Relaxed surfaces of ZrNiGa (P-62c)

Miller indices refer to the conventional cell with roughly a = 6.9 Å, c = 6.9 Å. A slab's termination, or an adsorbate's site, needn't be the most stable one. Unless it was free, the lattice is the bulk crystal's, which may come from another functional.

A (11-22) slab (30 Ga, 30 Ni and 30 Zr atoms), relaxed in r2SCAN with the first 28 atoms held:
90
Lattice="9.71 0 0 0 11.8683 0 0 0 25.9945" pbc="T T F"
Ni 1.258 0 11.212
Ga 3.726 0 11.171
Ni 6.113 5.934 11.212
Ga 8.581 5.934 11.171
Ni 2.405 7.912 12.355
Ni 7.26 9.89 12.355
Ni 7.402 1.978 12.497
Ni 2.547 3.956 12.497
Zr 4.695 2.374 12.636
Zr 9.55 3.56 12.636
Zr 9.501 8.348 12.685
Zr 4.646 9.454 12.685
Ga 1.851 1.534 13.053
Ga 6.706 4.4 13.053
Ga 6.706 7.468 13.053
Ga 1.851 10.334 13.053
Zr 4.162 5.974 13.171
Zr 9.017 11.828 13.171
Ni 3.695 0 13.64
Ga 6.164 0 13.598
Ga 1.309 5.934 13.598
Ni 8.55 5.934 13.64
Ni 9.697 1.978 14.782
Ni 4.842 3.956 14.782
Ni 4.985 7.912 14.924
Ni 0.13 9.89 14.924
Zr 2.277 8.308 15.063
Zr 7.132 9.494 15.063
Ni 7.238 8.057 7.728
Ni 2.383 9.746 7.728
Ni 2.427 2.092 7.809
Ni 7.282 3.842 7.809
Zr 9.482 2.376 7.906
Zr 4.627 3.558 7.906
Zr 4.62 8.396 7.96
Zr 9.475 9.406 7.96
Ga 6.647 1.412 8.087
Ga 1.792 4.522 8.087
Ga 1.8 7.32 8.086
Ga 6.655 10.482 8.086
Ga 6.069 5.948 8.417
Zr 8.883 5.975 8.426
Zr 4.028 11.828 8.426
Ga 1.214 11.854 8.417
Ni 3.693 5.935 8.829
Ni 8.548 11.867 8.829
Ni 4.818 1.983 9.895
Ni 9.673 3.951 9.895
Ni 0.104 7.92 10.056
Ni 4.959 9.882 10.056
Zr 2.2 2.426 10.237
Zr 7.055 3.508 10.237
Zr 7.096 8.316 10.203
Zr 2.241 9.487 10.203
Zr 6.59 0.038 10.72
Ga 9.123 1.535 10.656
Ga 4.268 4.399 10.656
Zr 1.735 5.896 10.72
Ga 4.265 7.469 10.658
Ga 9.12 10.333 10.658
Zr 7.092 2.405 15.126
Zr 2.237 3.529 15.126
Ga 4.331 1.51 15.486
Ga 9.186 4.424 15.486
Ga 9.192 7.442 15.507
Ga 4.337 10.36 15.507
Zr 1.8 0.027 15.559
Zr 6.655 5.907 15.559
Ga 8.649 0 15.905
Ga 3.794 5.934 15.905
Ni 6.221 0.016 16.149
Ni 1.366 5.918 16.149
Ni 7.217 7.868 17.204
Ni 2.362 9.935 17.204
Ni 2.429 1.917 17.287
Ni 7.284 4.018 17.287
Zr 9.47 2.392 17.49
Zr 4.615 3.542 17.49
Zr 4.564 8.344 17.538
Zr 9.419 9.459 17.538
Zr 4.175 0.004 17.952
Zr 9.03 5.93 17.952
Ga 1.744 7.609 18.024
Ga 6.599 10.193 18.024
Ga 6.626 1.688 18.083
Ga 1.771 4.246 18.083
Ni 8.328 0.005 18.163
Ni 3.473 5.93 18.163
Ga 5.969 5.954 18.319
Ga 1.114 11.848 18.319

A (10-11) slab (18 Ga, 18 Ni and 18 Zr atoms), relaxed in r2SCAN with the first 18 atoms held:
54
Lattice="6.8521 0 0 3.4261 9.0854 0 0 0 27.8063" pbc="T T F"
Zr 5.435 7.566 11.994
Ni 6.852 5.307 12.134
Ni 3.426 2.636 12.443
Zr 6.19 2.662 12.412
Ga 4.312 4.941 12.404
Ga 4.312 0.332 12.481
Ni 6.852 0.118 12.883
Zr 8.931 6.818 12.862
Ga 1.655 3.938 13.566
Ni 6.852 7.759 14.249
Zr 2.079 1.059 14.271
Ga 4.312 2.936 14.728
Ni 3.426 5.241 14.689
Zr 6.19 5.215 14.72
Ga 4.312 7.545 14.651
Ni 6.852 2.57 14.998
Zr 5.435 0.311 15.139
Ga 8.507 6.543 15.813
Zr 5.288 2.242 7.711
Ga 7.668 8.647 7.802
Ni 6.716 0.013 7.875
Ga 7.74 4.049 7.856
Ni 6.916 6.296 8.036
Zr 2.734 6.373 7.998
Zr 2.052 1.478 8.396
Ni 3.359 3.836 8.488
Ga 5.1 7.689 8.888
Ni 6.824 2.433 9.712
Zr 5.515 4.843 9.737
Ga 4.272 2.229 10.24
Ga 7.722 6.758 10.245
Ni 6.813 9.027 10.184
Zr 9.646 8.988 10.258
Ni 3.407 6.351 10.444
Zr 1.988 4.131 10.652
Ga 1.657 1.312 11.326
Zr 1.978 3.742 16.521
Ni 3.406 1.522 16.689
Ga 0.883 1.117 16.881
Ga 4.241 5.654 16.92
Zr 6.218 7.966 16.88
Ni 3.395 7.952 16.975
Zr 5.51 3.041 17.256
Ni 6.818 5.457 17.435
Ga 5.08 0.179 18.2
Zr 8.893 6.4 18.746
Ni 3.364 3.98 18.784
Ni 6.915 1.492 19.104
Zr 2.727 1.417 19.185
Ga 7.683 3.807 19.254
Ni 6.724 7.844 19.25
Ga 4.248 8.299 19.42
Zr 5.271 5.677 19.458
Ga 5.22 2.811 20.036

A (0001) slab (12 Ga, 12 Ni and 12 Zr atoms), relaxed in r2SCAN with the first 18 atoms held:
36
Lattice="6.8521 0 0 -3.4261 5.9341 0 0 0 27.14" pbc="T T F"
Ni 0 3.956 10.94
Ga 5.081 0 11.04
Ga 0.886 1.534 11.04
Ga -2.54 4.4 11.04
Ni 3.426 1.978 11.141
Ni 0 0 12.76
Zr -1.347 2.414 12.76
Zr 2.009 3.56 12.76
Zr -0.662 5.894 12.76
Ni 3.426 1.978 14.38
Ga 5.081 0 14.48
Ga 0.886 1.534 14.48
Ga -2.54 4.4 14.48
Ni 0 3.956 14.581
Ni 0 0 16.2
Zr 2.764 0.04 16.2
Zr 5.435 2.374 16.2
Zr 2.079 3.52 16.2
Ga 0.896 1.608 7.653
Ni 3.426 1.978 7.666
Ga -2.481 4.354 7.653
Ga 1.585 5.906 7.653
Ni 0 3.956 7.773
Ni 0 0 9.276
Zr 2.733 0.045 9.295
Zr 5.447 2.344 9.295
Zr 2.099 3.545 9.295
Ga 5.033 0.004 17.945
Ga 0.913 1.574 17.945
Ga 4.332 4.356 17.945
Ni 0 3.956 17.972
Ni 3.426 1.978 18.186
Ni 0 0 19.513
Zr -1.313 2.323 19.568
Zr 2.07 3.636 19.568
Zr -0.758 5.909 19.568

A (10-12) slab (24 Ga, 24 Ni and 24 Zr atoms), relaxed in r2SCAN with the first 26 atoms held:
72
Lattice="6.8521 0 0 0 13.7181 0 0 0 26.9041" pbc="T T F"
Ni 0 8.548 11.381
Ni 3.426 1.789 11.555
Zr 2.764 4.347 11.944
Ni 0 4.313 11.964
Zr 6.19 11.137 11.984
Ni 3.426 11.172 11.964
Ni 0 13.695 12.373
Ni 3.426 6.937 12.547
Ga 0.886 6.503 12.683
Ga 4.312 13.362 12.683
Zr 5.505 2.224 13.175
Zr 2.009 9.118 13.155
Ga 5.081 5.175 13.452
Ga 1.655 12.034 13.452
Zr 2.009 1.233 13.75
Zr 5.505 8.126 13.729
Ga 0.886 3.848 14.221
Ga 4.312 10.707 14.221
Ni 3.426 3.414 14.357
Ni 0 10.374 14.531
Ni 0 6.038 14.94
Ni 3.426 12.897 14.94
Zr 6.19 12.932 14.92
Zr 2.764 6.003 14.96
Ni 3.426 8.561 15.349
Ni 0 1.803 15.523
Ga 5.041 1.828 7.706
Zr 5.428 4.67 7.985
Zr 2.055 11.577 8.037
Ga 0.838 0.448 8.335
Ga 4.255 7.372 8.33
Ni 3.345 0.053 8.557
Ni 6.658 6.87 8.695
Ni 0.043 2.62 9.017
Zr 2.729 2.573 9.024
Ni 3.419 9.519 9.063
Zr 6.125 9.452 9.058
Ga 0.995 4.816 9.47
Ni 3.479 5.173 9.482
Ga 4.437 11.684 9.481
Ni 0.066 12.026 9.542
Zr 5.48 0.485 10.175
Zr 2.047 7.355 10.158
Ga 5.076 3.398 10.496
Ga 1.621 10.264 10.483
Zr 5.481 6.36 10.808
Zr 2.116 13.251 10.781
Ga 0.9 2.114 11.26
Ga 4.298 8.961 11.278
Ga 4.318 1.379 15.647
Ga 0.877 8.25 15.627
Zr 5.486 3.986 16.108
Zr 2.105 10.828 16.111
Ga 1.641 0.094 16.422
Ga 5.059 6.945 16.406
Zr 2.098 3.034 16.707
Zr 5.436 9.836 16.763
Ni 0.051 12.005 17.341
Ni 3.498 5.225 17.441
Ga 1.023 5.532 17.442
Ga 4.407 12.395 17.406
Ni 6.851 7.697 17.837
Zr 2.729 7.805 17.801
Ni 3.463 0.869 17.896
Zr 6.133 0.872 17.929
Ni 6.773 3.416 18.26
Ni 3.218 10.376 18.294
Ga 4.282 3.043 18.567
Ga 0.807 9.841 18.572
Zr 5.516 5.631 18.874
Zr 1.962 12.556 18.913
Ga 1.607 1.7 19.162

A (11-23) slab (36 Ga, 36 Ni and 36 Zr atoms), relaxed in r2SCAN with the first 43 atoms held:
108
Lattice="11.8683 0 0 5.9341 12.3682 0 0 0 26.8621" pbc="T T F"
Ni 5.934 5.717 11.295
Ga 10.334 8.785 11.311
Ga 13.402 8.785 11.311
Zr 9.454 11.598 11.499
Zr 14.242 11.655 11.46
Ni 3.956 1.858 11.688
Ga 5.934 8.146 11.739
Ni 7.912 1.969 11.855
Zr 5.974 11.028 11.88
Ni 11.868 10.478 12.248
Ga 1.534 1.177 12.264
Ga 10.334 1.177 12.264
Zr 9.494 4.048 12.413
Zr 2.414 3.99 12.451
Ni 13.846 6.618 12.641
Ga 5.934 0.538 12.692
Zr 5.894 3.42 12.833
Ni 9.89 6.73 12.808
Ni 11.868 2.87 13.201
Ga 4.4 5.938 13.217
Ga 7.468 5.938 13.217
Zr 8.308 8.808 13.366
Zr 15.388 8.75 13.404
Ga 11.868 5.299 13.645
Ni 15.824 11.379 13.594
Zr 11.908 8.181 13.786
Ni 7.912 11.49 13.761
Ni 5.934 7.631 14.154
Ga 10.334 10.698 14.17
Ga 13.402 10.698 14.17
Zr 3.56 1.2 14.319
Zr 8.348 1.143 14.357
Ni 7.912 3.771 14.547
Ga 5.934 10.06 14.598
Zr 11.828 0.573 14.739
Ni 3.956 3.883 14.714
Ni 5.934 0.023 15.107
Ga 1.534 3.091 15.123
Ga 10.334 3.091 15.123
Zr 9.454 5.903 15.31
Zr 14.242 5.961 15.271
Ni 9.89 8.532 15.5
Ga 5.934 2.452 15.551
Ga 4.396 2.147 7.743
Ga 7.479 2.181 7.69
Zr 3.491 4.903 7.846
Zr 8.339 4.931 7.813
Ni 3.814 7.489 8.122
Ni 8.029 7.538 8.219
Zr 11.89 4.339 8.267
Ga 10.46 6.855 8.292
Ga 13.258 6.856 8.293
Ni 5.931 3.838 8.464
Ga 5.931 6.237 8.564
Zr 9.51 9.705 8.707
Zr 14.296 9.675 8.749
Ni 13.941 12.357 8.955
Ni 3.884 0.016 9.058
Zr 5.885 8.982 9.119
Ga 7.409 11.592 9.313
Ga 16.351 11.587 9.294
Ni 11.871 8.559 9.412
Zr 2.313 2.035 9.584
Zr 9.51 2.014 9.6
Ga 11.88 10.991 9.572
Ni 9.907 4.681 9.78
Ni 13.836 4.763 9.904
Zr 5.979 1.418 10
Ni 11.865 0.922 10.306
Ga 4.388 3.969 10.365
Ga 7.477 3.976 10.367
Zr 8.367 6.825 10.538
Zr 3.542 6.867 10.508
Ni 7.915 9.451 10.695
Ga 11.866 3.327 10.815
Zr 11.836 6.272 10.915
Ni 15.816 9.55 10.882
Zr 5.969 5.353 15.631
Ni 13.876 8.625 15.669
Ni 11.857 4.837 16.134
Ga 4.416 7.879 16.091
Ga 7.466 7.882 16.075
Zr 15.454 10.704 16.313
Ga 11.872 7.268 16.362
Zr 8.33 10.659 16.358
Ni 1.943 0.933 16.45
Ni 9.944 0.98 16.547
Zr 11.838 10.186 16.617
Ni 5.947 9.501 17.082
Ga 4.257 0.219 17.207
Ga 7.627 0.204 17.243
Zr 3.519 3.004 17.189
Zr 8.334 3.052 17.157
Ni 4.025 5.66 17.404
Ga 5.959 11.914 17.392
Zr 11.872 2.566 17.52
Ni 7.841 5.71 17.492
Ni 5.943 1.836 17.756
Zr 9.521 7.801 18
Ga 10.152 4.909 18.14
Ga 13.568 4.881 18.097
Zr 14.266 7.698 18.054
Ga 5.932 4.199 18.271
Zr 5.932 7.124 18.349
Ni 13.62 10.267 18.272
Ni 10.189 10.35 18.398
Ni 11.87 6.472 18.486
Ga 11.904 8.779 19.222
